Relaxed surfaces of Hf5N4 (R-3m)

Miller indices refer to the conventional cell with roughly a = 3.2 Å, c = 39.3 Å. A slab's termination, or an adsorbate's site, needn't be the most stable one. Unless it was free, the lattice is the bulk crystal's, which may come from another functional.

A (1 0 -1 10) slab with Hf beyond the crystal's formula (46 Hf and 36 N atoms), relaxed in r2SCAN:
82
Lattice="3.1878 0 0 0 32.0497 0 0 0 26.3471" pbc="T T F"
N 1.594 11.335 7.424
N 1.594 14.497 7.504
Hf 0 9.861 7.63
Hf 0 12.896 7.687
Hf 0 15.998 7.667
N 0 6.407 9.632
N 0 22.581 9.619
N 0 0.032 9.735
Hf 1.594 7.917 9.718
N 0 25.74 9.744
Hf 1.594 4.872 9.847
N 0 9.634 9.761
Hf 1.594 11.251 9.783
N 0 12.895 9.815
Hf 1.594 14.53 9.839
N 0 16.106 9.79
Hf 1.594 17.749 9.83
N 0 28.875 9.754
Hf 1.594 1.593 9.907
Hf 1.594 21.026 9.864
Hf 1.594 24.078 9.855
Hf 1.594 27.303 9.887
Hf 1.594 30.499 9.893
N 1.594 8.057 11.936
N 1.594 1.605 12.042
Hf 0 6.406 12.034
Hf 0 9.585 11.993
Hf 0 12.832 11.998
Hf 0 16.13 12.005
Hf 0 19.322 12.04
Hf 0 22.448 12.029
N 1.594 24.123 11.953
N 1.594 27.257 11.954
N 1.594 30.477 11.958
Hf 0 0.057 12.083
Hf 0 3.279 12.068
N 1.594 11.228 12.067
N 1.594 14.469 12.113
N 1.594 17.647 12.112
Hf 0 25.632 12.128
Hf 0 28.885 12.14
Hf 1.594 1.661 14.219
N 0 9.646 14.235
N 0 12.825 14.234
Hf 1.594 30.458 14.207
Hf 1.594 4.845 14.318
Hf 1.594 7.971 14.307
Hf 1.594 11.163 14.342
Hf 1.594 14.462 14.349
N 0 16.066 14.28
Hf 1.594 20.887 14.313
Hf 1.594 24.015 14.279
N 0 25.689 14.305
Hf 1.594 27.237 14.264
N 0 0.036 14.394
N 0 3.171 14.394
Hf 1.594 17.709 14.354
N 0 19.237 14.411
N 0 28.866 14.389
Hf 0 25.701 16.441
Hf 0 3.215 16.492
Hf 0 6.267 16.483
Hf 0 9.545 16.517
Hf 0 12.764 16.508
N 1.594 14.399 16.532
Hf 0 22.421 16.5
Hf 0 28.844 16.454
Hf 0 32.04 16.461
N 1.594 1.553 16.603
N 1.594 11.188 16.557
Hf 0 16.042 16.564
N 1.594 17.66 16.586
Hf 0 19.376 16.629
N 1.594 27.262 16.612
N 1.594 30.469 16.593
N 1.594 4.712 16.729
N 1.594 20.887 16.715
Hf 1.594 11.296 18.68
Hf 1.594 14.397 18.66
Hf 1.594 17.433 18.717
N 0 12.796 18.843
N 0 15.958 18.924

A (1 0 -1 10) slab with Hf4N2 beyond the crystal's formula (54 Hf and 42 N atoms), relaxed in r2SCAN:
96
Lattice="3.1878 0 0 0 32.0497 0 0 0 28.6072" pbc="T T F"
N 1.594 14.459 7.5
Hf 0 12.948 7.66
Hf 0 15.986 7.69
N 0 0.038 9.708
N 0 6.426 9.665
Hf 1.594 11.09 9.722
N 0 22.588 9.655
N 0 25.739 9.742
N 0 28.88 9.654
N 0 9.567 9.787
N 0 12.777 9.775
Hf 1.594 14.424 9.831
N 0 16.054 9.783
Hf 1.594 17.746 9.821
Hf 1.594 1.59 9.886
Hf 1.594 4.89 9.866
Hf 1.594 7.939 9.899
Hf 1.594 21.032 9.902
Hf 1.594 24.093 9.867
Hf 1.594 27.338 9.874
Hf 1.594 30.479 9.903
Hf 0 0.051 12.026
Hf 0 3.223 12.028
N 1.594 8.035 11.996
N 1.594 11.212 12
Hf 0 12.805 11.954
Hf 0 16.078 11.969
Hf 0 19.269 11.987
N 1.594 24.137 11.968
N 1.594 27.276 12.015
Hf 0 28.899 12.006
N 1.594 1.575 12.112
Hf 0 6.361 12.086
Hf 0 9.591 12.105
N 1.594 14.437 12.114
N 1.594 17.599 12.08
Hf 0 22.476 12.057
Hf 0 25.668 12.08
N 1.594 30.495 12.087
N 0 0.009 14.306
Hf 1.594 1.634 14.299
N 0 3.151 14.32
Hf 1.594 4.806 14.349
Hf 1.594 8.026 14.285
N 0 9.669 14.325
Hf 1.594 11.186 14.341
N 0 12.845 14.299
Hf 1.594 14.439 14.304
N 0 16.034 14.308
Hf 1.594 17.693 14.267
N 0 19.21 14.282
Hf 1.594 20.853 14.322
Hf 1.594 24.073 14.258
N 0 25.728 14.287
Hf 1.594 27.245 14.308
N 0 28.87 14.302
Hf 1.594 30.464 14.304
Hf 0 3.211 16.527
Hf 0 6.403 16.55
N 1.594 11.279 16.527
N 1.594 14.442 16.493
Hf 0 19.288 16.502
Hf 0 22.518 16.521
N 1.594 27.304 16.496
N 1.594 30.433 16.52
N 1.594 1.603 16.592
N 1.594 4.742 16.64
Hf 0 9.61 16.62
Hf 0 12.801 16.638
N 1.594 17.667 16.607
N 1.594 20.844 16.611
Hf 0 25.656 16.58
Hf 0 28.828 16.581
Hf 0 32.03 16.601
Hf 0 16.074 16.653
Hf 1.594 1.54 18.733
Hf 1.594 4.786 18.74
Hf 1.594 7.847 18.705
Hf 1.594 20.94 18.708
Hf 1.594 23.989 18.741
Hf 1.594 27.289 18.721
Hf 1.594 30.45 18.704
Hf 1.594 11.133 18.786
N 0 12.825 18.825
Hf 1.594 14.455 18.776
N 0 16.102 18.832
N 0 19.312 18.82
N 0 3.14 18.865
Hf 1.594 17.788 18.885
N 0 22.453 18.942
N 0 28.841 18.899
N 0 -0.001 18.953
N 0 6.291 18.952
Hf 0 12.893 20.917
Hf 0 15.931 20.947
N 1.594 14.42 21.107

A (10-17) slab (25 Hf and 20 N atoms), relaxed in r2SCAN:
45
Lattice="3.1878 0 0 -1.5939 14.6153 0 0 0 26.8859" pbc="T T F"
N 1.593 8.493 8.244
Hf -0.001 7.007 8.31
Hf -0.001 9.996 8.547
N 1.593 11.564 8.514
N 1.593 14.588 8.671
Hf -0.001 13.081 8.788
N 0 3.028 8.926
Hf 1.594 1.49 9.026
Hf 1.594 4.518 9.17
Hf 1.593 8.307 10.599
N 0 9.867 10.677
Hf 1.594 11.356 10.885
N 0 12.903 10.934
Hf 1.594 14.466 11.046
N 1.594 1.383 11.219
Hf 0 2.922 11.265
N 1.594 4.438 11.426
Hf 0 6.004 11.511
Hf 0 9.682 12.936
N 1.594 11.235 13.138
Hf 0 12.741 13.225
N 1.594 14.29 13.343
Hf 1.594 1.217 13.443
N 0 2.759 13.543
Hf 1.594 4.307 13.661
N 0 5.814 13.748
Hf 1.594 7.366 13.95
Hf 1.594 11.045 15.375
N 0 12.611 15.459
Hf 1.594 14.127 15.621
N 1.594 1.05 15.667
Hf 0 2.583 15.84
N 1.594 4.146 15.952
Hf 0 5.693 16.001
N 1.594 7.182 16.209
Hf 0.001 8.742 16.287
Hf 0 12.531 17.716
Hf 1.594 0.944 17.86
N 1.594 14.021 17.96
Hf 1.594 3.968 18.098
N 0.001 2.461 18.215
Hf 1.595 7.053 18.338
N 0.001 5.484 18.372
N 0.001 8.556 18.642
Hf 1.595 10.042 18.576

A (1 0 -1 16) slab (30 Hf and 24 N atoms), relaxed in r2SCAN:
54
Lattice="3.1878 0 0 0 19.7206 0 0 0 27.1365" pbc="T T F"
Hf 0 1.016 7.671
N 1.594 19.226 7.855
Hf 0 17.734 8.434
N 1.594 16.147 8.57
Hf 0 14.722 9.146
Hf 1.594 3.228 9.305
N 1.594 13.153 9.379
N 0 1.677 9.71
Hf 0 11.592 9.846
N 1.594 10.072 9.934
Hf 1.594 0.144 10.111
Hf 0 8.623 10.491
N 0 18.294 10.498
Hf 1.594 16.741 10.867
Hf 0 5.385 11.127
N 0 15.161 11.238
N 1.594 3.788 11.499
Hf 1.594 13.613 11.688
Hf 0 2.257 11.827
N 0 12.113 11.904
N 1.594 0.678 12.329
Hf 1.594 10.52 12.301
Hf 0 18.8 12.627
Hf 1.594 7.436 12.955
N 1.594 17.264 13.091
N 0 5.815 13.323
Hf 0 15.68 13.478
Hf 1.594 4.319 13.659
N 1.594 14.184 13.813
N 0 2.735 14.046
Hf 0 12.563 14.182
Hf 1.594 1.199 14.509
Hf 0 9.479 14.835
N 0 19.321 14.808
N 1.594 7.886 15.233
Hf 1.594 17.742 15.309
Hf 0 6.385 15.449
N 0 16.21 15.638
N 1.594 4.838 15.898
Hf 1.594 14.614 16.01
Hf 0 3.258 16.27
N 1.594 1.704 16.638
Hf 1.594 11.376 16.645
Hf 0 0.135 17.026
N 0 9.927 17.203
Hf 1.594 8.407 17.29
N 1.594 18.322 17.427
N 0 6.846 17.758
Hf 0 16.771 17.832
Hf 1.594 5.277 17.991
N 0 3.852 18.567
Hf 1.594 2.265 18.702
N 0 0.773 19.282
Hf 1.594 18.983 19.466

A (1 0 -1 19) slab (35 Hf and 28 N atoms), relaxed in r2SCAN:
63
Lattice="3.1878 0 0 -1.5939 21.8591 0 0 0 28.9342" pbc="T T F"
Hf 0 18.683 7.709
N 1.594 17.201 8.026
Hf 0 15.76 8.714
N 1.594 14.191 8.987
Hf 1.594 21.03 9.191
Hf 0 12.814 9.665
N 0 19.503 9.669
N 1.594 11.275 10.019
Hf 1.594 18.02 10.234
Hf 0 9.756 10.61
N 0 16.475 10.708
Hf 1.594 1.435 10.769
N 1.594 8.249 10.816
Hf 1.594 14.973 11.236
N 1.594 21.763 11.302
Hf 0 6.853 11.49
N 0 13.422 11.708
Hf 0 20.268 11.754
Hf 1.594 11.921 12.29
Hf 0 3.714 12.422
N 1.594 18.741 12.389
N 0 10.445 12.618
Hf 0 17.152 12.798
N 1.594 2.148 12.917
Hf 1.594 8.894 13.149
Hf 0 0.661 13.369
N 1.594 15.684 13.405
Hf 0 14.134 13.904
N 0 20.958 13.965
Hf 1.593 5.91 14.067
N 1.594 12.668 14.356
Hf 1.594 19.428 14.467
N 0 4.328 14.578
Hf 0.001 11.086 14.867
Hf 1.594 2.863 15.031
N 0 17.897 14.969
N 0 1.312 15.529
Hf 1.594 16.336 15.565
Hf -0.001 8.103 15.785
N 0 14.848 16.017
Hf 0 21.703 16.136
N 1.593 6.552 16.316
Hf 1.594 13.283 16.512
N 1.594 20.114 16.545
Hf 0 5.076 16.644
N 1.594 3.575 17.227
Hf 0 18.588 17.18
Hf 1.594 10.143 17.445
N 1.594 17.092 17.633
Hf 0 2.024 17.698
N 0 8.747 18.118
N 1.594 0.521 18.226
Hf 0 15.561 18.166
Hf 1.594 7.24 18.324
Hf 1.594 20.835 18.7
N 0 5.721 18.915
Hf 1.594 4.182 19.27
N 0 19.352 19.265
Hf 1.594 17.826 19.743
N 0 2.805 19.947
Hf 1.594 1.236 20.22
N 1.594 21.654 20.908
Hf 0 20.172 21.225

A (1 0 -1 22) slab (35 Hf and 28 N atoms), relaxed in r2SCAN:
63
Lattice="3.1878 0 0 0 24.1243 0 0 0 28.8292" pbc="T T F"
Hf 0 16.889 7.734
N 1.594 15.429 8.16
Hf 0 14.05 8.95
Hf 1.594 19.323 9.033
N 1.594 12.507 9.347
N 0 17.842 9.638
Hf 0 11.18 10.116
Hf 1.594 16.405 10.303
Hf 0 21.701 10.452
N 1.594 9.68 10.585
N 0 14.904 10.89
N 1.594 20.21 11.08
Hf 0 8.22 11.285
Hf 1.594 13.45 11.531
N 1.594 6.734 11.57
Hf 0 18.761 11.651
Hf 1.594 24.056 11.908
N 0 11.932 12.094
Hf 0 5.381 12.312
N 1.594 17.284 12.394
N 0 22.579 12.564
Hf 1.594 10.497 12.808
Hf 0 15.73 12.927
Hf 1.594 21.125 13.091
N 0 9.036 13.239
Hf 0 2.341 13.445
N 1.594 14.312 13.644
N 0 19.615 13.803
N 1.594 0.798 13.949
Hf 1.594 7.503 13.885
Hf 0 12.784 14.238
Hf 1.594 18.13 14.415
Hf 0 23.476 14.591
Hf 1.594 4.632 14.944
N 1.594 11.338 14.88
N 0 16.645 15.026
N 1.594 21.948 15.185
Hf 0 9.794 15.384
N 0 3.1 15.59
Hf 1.594 15.136 15.738
Hf 0 20.53 15.902
Hf 1.594 1.638 16.021
N 0 13.681 16.265
N 1.594 18.977 16.435
Hf 0 6.754 16.518
N 0 0.204 16.736
Hf 1.594 12.204 16.921
Hf 0 17.499 17.178
N 1.594 5.401 17.26
Hf 1.594 22.81 17.298
Hf 0 3.916 17.544
N 1.594 16.05 17.75
N 0 21.357 17.939
N 1.594 2.456 18.244
Hf 0 14.559 18.377
Hf 1.594 19.855 18.526
Hf 0 0.955 18.713
N 0 18.418 19.191
N 1.594 23.753 19.483
Hf 1.594 16.937 19.797
Hf 0 22.21 19.879
N 1.594 20.831 20.669
Hf 0 19.372 21.095

A (1 0 -1 28) slab (45 Hf and 36 N atoms), relaxed in r2SCAN:
81
Lattice="3.1878 0 0 0 28.9143 0 0 0 31.0515" pbc="T T F"
Hf 0 14.078 7.788
N 1.594 12.667 8.356
Hf 1.594 16.608 8.811
Hf 0 11.384 9.293
N 0 15.214 9.61
N 1.594 9.888 9.837
Hf 0 19.092 10.007
Hf 1.594 13.847 10.385
Hf 0 8.653 10.741
N 1.594 17.699 10.813
N 0 12.438 11.157
Hf 1.594 21.584 11.236
N 1.594 7.207 11.358
Hf 0 16.321 11.513
Hf 1.594 11.045 11.912
N 0 20.173 12.001
Hf 0 5.827 12.198
N 1.594 14.927 12.39
Hf 0 24.091 12.424
N 1.594 4.377 12.628
N 0 9.602 12.638
Hf 1.594 18.806 12.745
Hf 0 13.47 13.097
N 1.594 22.668 13.201
Hf 0 3.107 13.499
Hf 1.594 8.245 13.486
N 0 17.37 13.523
Hf 1.594 26.58 13.637
N 1.594 12.117 13.936
Hf 0 21.292 13.92
N 0 6.835 14.06
Hf 1.594 16.02 14.355
N 0 25.176 14.44
Hf 0 10.661 14.682
N 1.594 19.885 14.733
Hf 0 0.213 14.932
Hf 1.594 5.377 14.855
N 0 14.564 15.088
Hf 1.594 23.785 15.105
N 1.594 9.288 15.468
Hf 0 18.465 15.526
N 1.594 27.643 15.583
Hf 1.594 13.146 15.946
N 0 22.367 15.963
Hf 0 7.804 16.119
Hf 1.594 2.64 16.196
N 1.594 17.046 16.319
Hf 0 26.27 16.37
N 0 11.755 16.611
Hf 1.594 20.91 16.696
N 0 1.182 16.991
Hf 0 15.639 17.132
N 1.594 24.814 17.115
Hf 1.594 10.351 17.415
N 0 19.561 17.528
Hf 0 4.909 17.552
Hf 1.594 28.686 17.565
N 1.594 14.263 17.851
Hf 0 23.461 17.955
Hf 1.594 18.125 18.306
N 1.594 3.64 18.424
N 0 27.329 18.413
Hf 0 12.84 18.628
N 1.594 22.004 18.662
Hf 0 2.19 18.854
N 0 16.758 19.051
Hf 1.594 25.885 19.14
Hf 0 20.61 19.539
N 1.594 0.81 19.694
Hf 1.594 15.347 19.816
N 0 24.493 19.894
N 1.594 19.232 20.238
Hf 0 28.278 20.311
Hf 1.594 23.084 20.667
Hf 0 17.839 21.044
N 1.594 27.043 21.215
N 0 21.717 21.442
Hf 0 25.547 21.758
Hf 1.594 20.323 22.24
N 1.594 24.264 22.696
Hf 0 22.853 23.263

A (0001) slab (5 Hf and 4 N atoms), relaxed in r2SCAN:
9
Lattice="3.1878 0 0 -1.5939 2.7607 0 0 0 25.5156" pbc="T T F"
Hf 0 0 7.539
N 0 1.84 8.855
Hf 1.594 0.92 10.1
N 0 0 11.444
Hf 0 1.84 12.758
N 1.594 0.92 14.072
Hf 0 0 15.415
N 0 1.84 16.661
Hf 1.594 0.92 17.977

A (1 0 -1 16) slab (30 Hf and 24 N atoms), relaxed in r2SCAN:
54
Lattice="3.1878 0 0 0 19.7206 0 0 0 25.7308" pbc="T T F"
Hf 1.594 1.807 7.679
Hf 0 13.492 7.739
N 1.594 11.975 7.869
N 0 2.807 8.369
Hf 0 10.557 8.453
N 1.594 8.993 8.687
Hf 1.594 18.744 8.747
N 0 17.258 8.893
Hf 0 7.463 9.144
N 1.594 5.945 9.263
Hf 1.594 15.775 9.327
Hf 0 4.441 9.66
N 0 14.173 9.791
Hf 1.594 12.615 10.124
Hf 0 1.272 10.346
N 0 11.022 10.558
N 1.594 19.375 10.866
Hf 1.594 9.456 10.986
N 0 7.95 11.196
Hf 0 17.806 11.16
Hf 1.594 6.384 11.613
N 1.594 16.237 11.581
Hf 0 14.685 11.918
Hf 1.594 3.315 12.242
N 1.594 13.135 12.365
N 0 1.708 12.609
Hf 0 11.552 12.779
Hf 1.594 0.202 12.952
N 1.594 10.046 13.122
N 0 18.339 13.366
Hf 0 8.439 13.489
Hf 1.594 16.789 13.813
Hf 0 5.37 14.118
N 0 15.237 14.15
N 1.594 3.804 14.534
Hf 1.594 13.669 14.571
Hf 0 2.297 14.745
N 0 12.099 14.865
N 1.594 0.732 15.173
Hf 1.594 10.482 15.385
Hf 0 18.859 15.607
N 1.594 17.302 15.94
Hf 1.594 7.313 16.071
Hf 0 15.699 16.404
N 0 5.809 16.468
Hf 1.594 4.291 16.587
N 1.594 14.217 16.837
N 0 2.761 17.044
Hf 0 12.731 16.984
Hf 1.594 1.197 17.278
N 1.594 8.947 17.362
N 0 19.5 17.862
Hf 1.594 17.983 17.992
Hf 0 9.947 18.052
